Relaxed structures from a DFT study of gaseous BCl2(NEtMe); name: dichloro(ethylmethylamino)borane

They can include metastable forms and fragments. An ion may have rearranged or come apart. Learned potentials proposed many of the starting structures.

The neutral form of BCl2(NEtMe) (1 B, 3 C, 2 Cl, 8 H and 1 N atoms, singlet), relaxed in ωB97X-D3(BJ):
15
pbc="F F F"
B -0.896 -0.515 -1.51
Cl -2.605 -0.823 -1.865
Cl 0.164 -0.257 -2.908
C 1.292 1.281 0.294
C 1.01 -0.203 0.082
N -0.402 -0.473 -0.215
C -1.232 -0.626 0.974
H 2.35 1.439 0.556
H 0.677 1.697 1.106
H 1.076 1.847 -0.625
H 1.625 -0.589 -0.742
H 1.28 -0.781 0.981
H -1.144 0.262 1.622
H -2.284 -0.749 0.697
H -0.912 -1.508 1.553

The cation of BCl2(NEtMe) (1 B, 3 C, 2 Cl, 8 H and 1 N atoms, charge +1, doublet), relaxed in ωB97X-D3(BJ):
15
pbc="F F F"
B -0.565 -0.396 -1.783
Cl -2.091 -0.872 -2.392
Cl 0.771 0.046 -2.756
C 1.392 1.02 0.675
C 0.922 -0.413 0.337
N -0.39 -0.368 -0.276
C -1.54 -0.291 0.593
H 2.378 0.938 1.155
H 0.702 1.514 1.374
H 1.491 1.626 -0.235
H 1.623 -0.889 -0.36
H 0.838 -1.01 1.259
H -1.24 0.019 1.602
H -2.301 0.378 0.167
H -1.989 -1.303 0.642

The anion of BCl2(NEtMe) (1 B, 3 C, 2 Cl, 8 H and 1 N atoms, charge -1, doublet), relaxed in ωB97X-D3(BJ):
15
pbc="F F F"
B -1.021 0.106 -1.47
Cl -2.532 -0.859 -2.064
Cl 0.103 0.501 -2.926
C 1.156 1.243 0.611
C 1.035 -0.154 -0.015
N -0.314 -0.569 -0.354
C -1.107 -0.916 0.805
H 2.211 1.481 0.838
H 0.581 1.32 1.548
H 0.765 1.999 -0.087
H 1.645 -0.183 -0.93
H 1.464 -0.903 0.68
H -1.371 -0.044 1.444
H -2.051 -1.378 0.483
H -0.563 -1.644 1.437
